Relaxed surfaces of ScNiAl (P-62m)

Miller indices refer to the conventional cell with roughly a = 6.8 Å, c = 3.5 Å. A slab's termination, or an adsorbate's site, needn't be the most stable one. Unless it was free, the lattice is the bulk crystal's, which may come from another functional.

A (11-21) slab (15 Al, 15 Ni and 15 Sc atoms), relaxed in r2SCAN with the first 15 atoms held:
45
Lattice="7.6654 0 0 -1.3915 7.538 0 0 0 25.9389" pbc="T T F"
Sc 6.797 2.764 10.926
Sc 1.484 7.186 10.926
Ni 5.46 0.42 11.139
Ni -0.578 5.446 11.139
Al 1.695 2.036 12.35
Ni 3.255 3.911 12.364
Sc 6.13 7.365 12.788
Al 5.561 4.405 12.983
Al 3.322 6.269 12.983
Sc 4.503 1.603 13.376
Sc 0.759 4.719 13.376
Ni 7.088 2.376 13.589
Ni 1.05 7.401 13.589
Al 3.322 3.992 14.8
Ni 4.882 5.866 14.814
Al 4.67 5.61 7.532
Ni 6.165 7.407 7.609
Sc 2.868 3.446 8.037
Al 2.207 0.394 8.052
Al -0.013 2.242 8.052
Sc 5.151 0.772 8.558
Ni 5.459 3.467 8.631
Sc -0.176 5.206 8.558
Ni 2.418 5.997 8.631
Ni 1.659 1.993 9.868
Al 0.071 0.086 9.95
Sc 4.494 5.399 10.386
Al 3.956 2.454 10.56
Al 1.695 4.335 10.56
Sc 1.498 1.8 15.235
Al 6.363 0.682 15.424
Al -0.484 6.381 15.424
Sc 6.133 3.57 15.8
Sc 2.397 6.679 15.8
Ni 4.102 1.827 16.118
Ni 1.052 4.365 16.118
Ni 0.261 0.314 17.287
Al 4.968 5.969 17.315
Sc 3.16 3.797 17.619
Al 2.526 0.837 17.909
Al 0.365 2.636 17.909
Sc 5.496 1.122 18.18
Ni 5.868 3.771 18.212
Sc 0.106 5.608 18.18
Ni 2.643 6.455 18.212

A (11-20) slab (9 Al, 9 Ni and 9 Sc atoms), relaxed in r2SCAN with the first 9 atoms held:
27
Lattice="3.532 0 0 0 11.7834 0 0 0 24.2262" pbc="T T F"
Al 1.766 1.457 10.852
Al 1.766 10.327 10.852
Ni 0 0 11.693
Ni 1.766 3.928 11.693
Ni 1.766 7.856 11.693
Sc 0 5.892 12.282
Sc 0 2.435 13.098
Sc 0 9.348 13.098
Al 1.766 0 13.375
Al 1.766 4.42 7.559
Al 1.766 7.364 7.559
Ni 0 5.892 8.228
Ni 1.766 2.074 8.441
Ni 1.766 9.709 8.441
Sc 0 0 8.921
Sc 0 3.442 9.732
Sc 0 8.341 9.732
Al 1.766 5.892 9.985
Al 1.766 4.42 14.232
Al 1.766 7.363 14.232
Ni 0 5.892 15.011
Ni 1.766 1.982 15.104
Ni 1.766 9.801 15.104
Sc 0 0 15.655
Sc 0 3.429 16.372
Sc 0 8.354 16.372
Al 1.766 5.892 16.644

A (20-21) slab (15 Al, 15 Ni and 15 Sc atoms), relaxed in r2SCAN with the first 16 atoms held:
45
Lattice="6.8031 0 0 3.4016 9.1985 0 0 0 25.4724" pbc="T T F"
Al 1.682 1.356 11.236
Ni 3.402 5.326 11.99
Sc 4.807 7.639 11.975
Al 5.962 0.423 12.354
Sc 3.991 2.712 12.367
Ni 6.803 2.712 12.367
Al 5.962 5.002 12.379
Ni 3.402 0.098 12.744
Sc 8.209 6.984 12.759
Al 1.682 4.069 13.498
Sc 1.406 1.153 14.237
Ni 3.402 8.039 14.252
Al 5.962 3.136 14.617
Sc 3.991 5.425 14.629
Ni 6.803 5.425 14.629
Al 5.962 7.714 14.641
Sc 4.888 2.249 7.605
Ni 6.961 9.103 7.703
Al 2.539 4.189 7.834
Ni 3.403 6.387 7.895
Sc 7.409 6.419 7.907
Al 9.365 8.665 7.877
Sc 1.421 1.541 8.321
Ni 6.954 3.797 8.353
Al 5.08 7.863 8.899
Ni 3.402 2.615 9.644
Sc 4.808 4.938 9.678
Ni 0.022 0.03 10.087
Sc 3.997 0.018 10.126
Al 2.57 6.92 10.089
Al 5.964 2.311 10.165
Ni 6.815 6.58 10.408
Sc 8.203 4.281 10.56
Sc 4.803 0.524 14.949
Ni 3.388 2.853 15.061
Al 8.457 6.814 15.831
Sc 8.19 3.888 16.416
Ni 6.822 1.58 16.601
Sc 4.023 8.225 16.804
Al 5.953 5.996 16.871
Ni 6.797 8.248 16.877
Al 2.529 1.29 16.982
Ni 3.513 5.587 17.039
Sc 4.809 3.293 17.15
Al 5.001 0.485 17.803

A (0001) slab (12 Al, 12 Ni and 12 Sc atoms), relaxed in r2SCAN with the first 18 atoms held:
36
Lattice="6.8031 0 0 -3.4016 5.8917 0 0 0 27.262" pbc="T T F"
Al 1.682 0 10.982
Al -0.841 1.457 10.982
Ni 3.402 1.964 10.982
Ni 0 3.928 10.982
Al 2.561 4.435 10.982
Ni 0 0 12.748
Sc 3.991 0 12.748
Sc 1.406 2.435 12.748
Sc -1.996 3.457 12.748
Al 1.682 0 14.514
Al -0.841 1.457 14.514
Ni 3.402 1.964 14.514
Ni 0 3.928 14.514
Al 2.561 4.435 14.514
Ni 0 0 16.28
Sc 3.991 0 16.28
Sc 1.406 2.435 16.28
Sc -1.996 3.457 16.28
Al 1.807 0 7.524
Al -0.904 1.565 7.524
Ni 3.402 1.964 7.548
Ni 0 3.928 7.548
Al 2.498 4.326 7.524
Ni 0 0 9.086
Sc 4.025 0 9.274
Sc 1.389 2.406 9.274
Sc -2.013 3.486 9.274
Al 1.703 0 18.032
Al -0.851 1.475 18.032
Al 2.55 4.417 18.032
Ni 3.402 1.964 18.109
Ni 0 3.928 18.109
Ni 0 0 19.724
Sc 4.058 0 19.658
Sc 1.373 2.377 19.658
Sc -2.029 3.514 19.658

A (10-11) slab (12 Al, 12 Ni and 12 Sc atoms), relaxed in r2SCAN with the first 14 atoms held:
36
Lattice="6.8031 0 0 3.4016 6.8693 0 0 0 26.7548" pbc="T T F"
Al 9.364 6.528 11.228
Ni 6.803 6.093 11.489
Sc 3.991 1.816 11.994
Ni 6.803 1.816 11.994
Ni 3.402 4.408 12.499
Al 5.962 3.973 12.76
Sc 4.807 6.597 13.246
Al 1.682 2.724 13.509
Sc 8.209 5.721 13.771
Al 5.962 1.475 14.258
Ni 3.402 1.04 14.518
Sc 3.991 3.632 15.023
Ni 6.803 3.632 15.023
Ni 3.402 6.225 15.528
Al 5.097 5.758 7.697
Sc 1.345 2.132 7.902
Al 2.57 4.776 8.327
Ni 6.911 4.372 8.537
Ni 0.042 0.065 8.885
Sc 4.05 0.044 9.026
Ni 3.345 2.608 9.48
Al 5.904 2.218 9.644
Sc 4.804 4.76 10.339
Al 1.686 0.881 10.486
Sc 8.174 3.878 10.792
Al 5.961 5.795 15.773
Sc 1.374 1.564 16.22
Al 8.513 4.539 16.494
Sc 4.824 0.608 16.788
Al 5.866 3.236 17.34
Ni 3.35 2.817 17.544
Sc 4.029 5.41 17.943
Ni 6.821 5.406 17.998
Ni 6.995 1.211 18.382
Al 2.573 0.65 18.693
Sc 8.158 3.333 19.041

A (11-21) slab (12 Al, 12 Ni and 12 Sc atoms), relaxed in r2SCAN with the first 18 atoms held:
36
Lattice="7.6654 0 0 -1.3915 7.538 0 0 0 23.4888" pbc="T T F"
Al 4.662 5.602 6.244
Ni 6.162 7.403 6.316
Al 2.204 0.403 6.798
Al -0.004 2.241 6.798
Sc 2.859 3.435 6.768
Sc 5.154 0.761 7.29
Sc -0.187 5.207 7.29
Ni 5.452 3.459 7.368
Ni 2.412 5.99 7.368
Al 0.067 0.081 8.65
Ni 1.627 1.955 8.664
Sc 4.503 5.41 9.088
Al 3.934 2.45 9.283
Al 1.695 4.313 9.283
Sc 6.797 2.764 9.676
Sc 1.484 7.186 9.676
Ni 5.46 0.42 9.889
Ni -0.578 5.446 9.889
Al 1.684 2.023 11.083
Ni 3.242 3.895 11.082
Sc 6.133 7.369 11.533
Al 5.536 4.409 11.717
Al 3.331 6.245 11.717
Sc 4.485 1.597 12.093
Sc 0.756 4.701 12.093
Ni 7.078 2.391 12.397
Ni 1.066 7.394 12.397
Al 3.333 4.005 13.599
Ni 4.897 5.883 13.583
Sc 1.524 1.831 13.894
Al 6.384 0.666 14.191
Al -0.504 6.399 14.191
Ni 4.223 1.801 14.499
Sc 6.13 3.636 14.467
Ni 1.005 4.479 14.499
Sc 2.463 6.688 14.467

A (11-21) slab (12 Al, 12 Ni and 12 Sc atoms), relaxed in r2SCAN with the first 18 atoms held:
36
Lattice="7.6654 0 0 -1.3915 7.538 0 0 0 23.4888" pbc="T T F"
Ni 4.227 1.808 6.458
Sc 6.148 3.62 6.529
Ni 1.011 4.485 6.458
Sc 2.444 6.703 6.529
Al 6.39 0.66 6.788
Al -0.511 6.403 6.788
Sc 1.521 1.827 7.097
Al 3.334 4.006 7.359
Ni 4.891 5.876 7.406
Ni 7.088 2.376 8.65
Ni 1.05 7.401 8.65
Sc 4.503 1.603 8.862
Sc 0.759 4.719 8.862
Al 5.561 4.405 9.256
Al 3.322 6.269 9.256
Sc 6.13 7.365 9.45
Al 1.695 2.036 9.889
Ni 3.255 3.911 9.875
Ni 5.481 0.45 11.11
Ni -0.552 5.471 11.11
Sc 6.834 2.792 11.311
Sc 1.505 7.228 11.311
Al 3.996 2.483 11.675
Al 1.716 4.38 11.675
Sc 4.514 5.424 11.842
Al 0.105 0.126 12.286
Ni 1.698 2.04 12.35
Ni 5.496 3.507 13.595
Ni 2.451 6.041 13.595
Sc 5.196 0.806 13.679
Sc -0.15 5.256 13.679
Al 2.242 0.45 14.179
Al 0.035 2.287 14.179
Sc 2.907 3.492 14.194
Ni 6.204 7.454 14.637
Al 4.706 5.654 14.699

A (11-21) slab with H added as an adsorbate (12 Al, 1 H, 12 Ni and 12 Sc atoms), relaxed in r2SCAN with the first 18 atoms held:
37
Lattice="7.6654 0 0 -1.3915 7.538 0 0 0 23.4888" pbc="T T F"
Ni 4.227 1.808 6.458
Sc 6.148 3.62 6.529
Ni 1.011 4.485 6.458
Sc 2.444 6.703 6.529
Al 6.39 0.66 6.788
Al -0.511 6.403 6.788
Sc 1.521 1.827 7.097
Al 3.334 4.006 7.359
Ni 4.891 5.876 7.406
Ni 7.088 2.376 8.65
Ni 1.05 7.401 8.65
Sc 4.503 1.603 8.862
Sc 0.759 4.719 8.862
Al 5.561 4.405 9.256
Al 3.322 6.269 9.256
Sc 6.13 7.365 9.45
Al 1.695 2.036 9.889
Ni 3.255 3.911 9.875
Ni -0.568 5.46 11.12
Ni 5.465 0.44 11.171
Sc 6.817 2.785 11.334
Sc 1.496 7.213 11.297
Al 3.951 2.467 11.717
Al 1.704 4.372 11.672
Sc 4.507 5.409 11.803
Al 0.113 0.082 12.29
Ni 1.624 2.039 12.34
Ni 5.521 3.616 13.538
Ni 2.559 6.169 13.522
Sc 5.297 0.941 13.748
Sc -0.039 5.293 13.745
Al 2.363 0.548 14.126
Al 0.098 2.46 14.224
Sc 2.897 3.635 14.217
Ni 0.063 0.091 14.637
Al 4.833 5.799 14.616
H 0.929 3.853 14.975

A (11-21) slab with H added as an adsorbate (12 Al, 1 H, 12 Ni and 12 Sc atoms), relaxed in r2SCAN with the first 18 atoms held:
37
Lattice="7.6654 0 0 -1.3915 7.538 0 0 0 23.4888" pbc="T T F"
Al 4.662 5.602 6.244
Ni 6.162 7.403 6.316
Al 2.204 0.403 6.798
Al -0.004 2.241 6.798
Sc 2.859 3.435 6.768
Sc 5.154 0.761 7.29
Sc -0.187 5.207 7.29
Ni 5.452 3.459 7.368
Ni 2.412 5.99 7.368
Al 0.067 0.081 8.65
Ni 1.627 1.955 8.664
Sc 4.503 5.41 9.088
Al 3.934 2.45 9.283
Al 1.695 4.313 9.283
Sc 6.797 2.764 9.676
Sc 1.484 7.186 9.676
Ni 5.46 0.42 9.889
Ni -0.578 5.446 9.889
Al 1.698 2.017 11.105
Ni 3.264 3.913 11.086
Sc 6.105 7.374 11.515
Al 5.551 4.414 11.725
Al 3.304 6.255 11.722
Sc 4.48 1.603 12.107
Sc 0.766 4.658 12.074
Ni 1.012 7.343 12.341
Ni 7.091 2.36 12.371
Al 3.27 3.915 13.624
Ni 4.779 5.808 13.586
Sc 1.483 1.691 13.964
Al -0.617 6.257 14.105
Al 6.279 0.589 14.154
Sc 6.043 3.487 14.434
Ni 0.923 4.361 14.462
Sc 2.31 6.66 14.474
Ni 4.053 1.697 14.598
H 2.9 0.872 15.414

A (11-21) slab with H added as an adsorbate (12 Al, 1 H, 12 Ni and 12 Sc atoms), relaxed in r2SCAN with the first 18 atoms held:
37
Lattice="7.6654 0 0 -1.3915 7.538 0 0 0 23.4888" pbc="T T F"
Ni 4.227 1.808 6.458
Sc 6.148 3.62 6.529
Ni 1.011 4.485 6.458
Sc 2.444 6.703 6.529
Al 6.39 0.66 6.788
Al -0.511 6.403 6.788
Sc 1.521 1.827 7.097
Al 3.334 4.006 7.359
Ni 4.891 5.876 7.406
Ni 7.088 2.376 8.65
Ni 1.05 7.401 8.65
Sc 4.503 1.603 8.862
Sc 0.759 4.719 8.862
Al 5.561 4.405 9.256
Al 3.322 6.269 9.256
Sc 6.13 7.365 9.45
Al 1.695 2.036 9.889
Ni 3.255 3.911 9.875
Ni 5.503 0.479 11.055
Ni -0.544 5.477 11.103
Sc 6.839 2.808 11.318
Sc 1.53 7.229 11.34
Al 3.996 2.495 11.672
Al 1.714 4.378 11.678
Sc 4.516 5.442 11.854
Al 0.116 0.119 12.261
Ni 1.698 2.04 12.355
Sc 5.148 0.734 13.626
Ni 5.486 3.468 13.599
Sc -0.163 5.228 13.714
Ni 2.375 5.977 13.747
Al 2.185 0.442 14.186
Al -0.007 2.225 14.156
Sc 2.873 3.43 14.211
Ni 6.134 7.397 14.595
Al 4.681 5.587 14.713
H 1.623 4.967 14.798

A (11-21) slab with H added as an adsorbate (12 Al, 1 H, 12 Ni and 12 Sc atoms), relaxed in r2SCAN with the first 18 atoms held:
37
Lattice="7.6654 0 0 -1.3915 7.538 0 0 0 23.4888" pbc="T T F"
Al 4.662 5.602 6.244
Ni 6.162 7.403 6.316
Al 2.204 0.403 6.798
Al -0.004 2.241 6.798
Sc 2.859 3.435 6.768
Sc 5.154 0.761 7.29
Sc -0.187 5.207 7.29
Ni 5.452 3.459 7.368
Ni 2.412 5.99 7.368
Al 0.067 0.081 8.65
Ni 1.627 1.955 8.664
Sc 4.503 5.41 9.088
Al 3.934 2.45 9.283
Al 1.695 4.313 9.283
Sc 6.797 2.764 9.676
Sc 1.484 7.186 9.676
Ni 5.46 0.42 9.889
Ni -0.578 5.446 9.889
Al 1.675 2.012 11.095
Ni 3.244 3.897 11.075
Sc 6.111 7.343 11.555
Al 5.534 4.402 11.721
Al 3.326 6.241 11.721
Sc 4.475 1.578 12.087
Sc 0.74 4.686 12.086
Ni 7.054 2.37 12.41
Ni 1.05 7.366 12.41
Al 3.247 3.899 13.564
Ni 4.826 5.797 13.638
Sc 1.463 1.757 13.908
Al 6.328 0.613 14.157
Al -0.545 6.332 14.156
Ni 4.15 1.709 14.474
Sc 6.046 3.565 14.471
Ni 0.928 4.39 14.474
Sc 2.41 6.591 14.469
H 4.227 5.08 14.882

A (11-21) slab with CH3 added as an adsorbate (12 Al, 1 C, 3 H, 12 Ni and 12 Sc atoms), relaxed in r2SCAN with the first 18 atoms held:
40
Lattice="7.6654 0 0 -1.3915 7.538 0 0 0 23.4888" pbc="T T F"
Ni 4.227 1.808 6.458
Sc 6.148 3.62 6.529
Ni 1.011 4.485 6.458
Sc 2.444 6.703 6.529
Al 6.39 0.66 6.788
Al -0.511 6.403 6.788
Sc 1.521 1.827 7.097
Al 3.334 4.006 7.359
Ni 4.891 5.876 7.406
Ni 7.088 2.376 8.65
Ni 1.05 7.401 8.65
Sc 4.503 1.603 8.862
Sc 0.759 4.719 8.862
Al 5.561 4.405 9.256
Al 3.322 6.269 9.256
Sc 6.13 7.365 9.45
Al 1.695 2.036 9.889
Ni 3.255 3.911 9.875
Ni 5.464 0.435 11.103
Ni -0.562 5.452 11.161
Sc 6.811 2.777 11.288
Sc 1.497 7.2 11.349
Al 3.973 2.467 11.671
Al 1.696 4.31 11.716
Sc 4.492 5.412 11.802
Al 0.044 0.12 12.268
Ni 1.709 1.94 12.405
Ni 5.559 3.622 13.496
Ni 2.526 6.061 13.547
Sc 5.175 0.901 13.724
Sc -0.062 5.366 13.733
Al 0.047 2.417 14.122
Sc 3.014 3.483 14.213
Al 2.394 0.518 14.285
Ni 0.041 0.064 14.589
Al 4.795 5.785 14.616
C 3.621 1.522 15.765
H 4.678 1.276 15.973
H 3.515 2.534 16.208
H 3.076 0.902 16.488
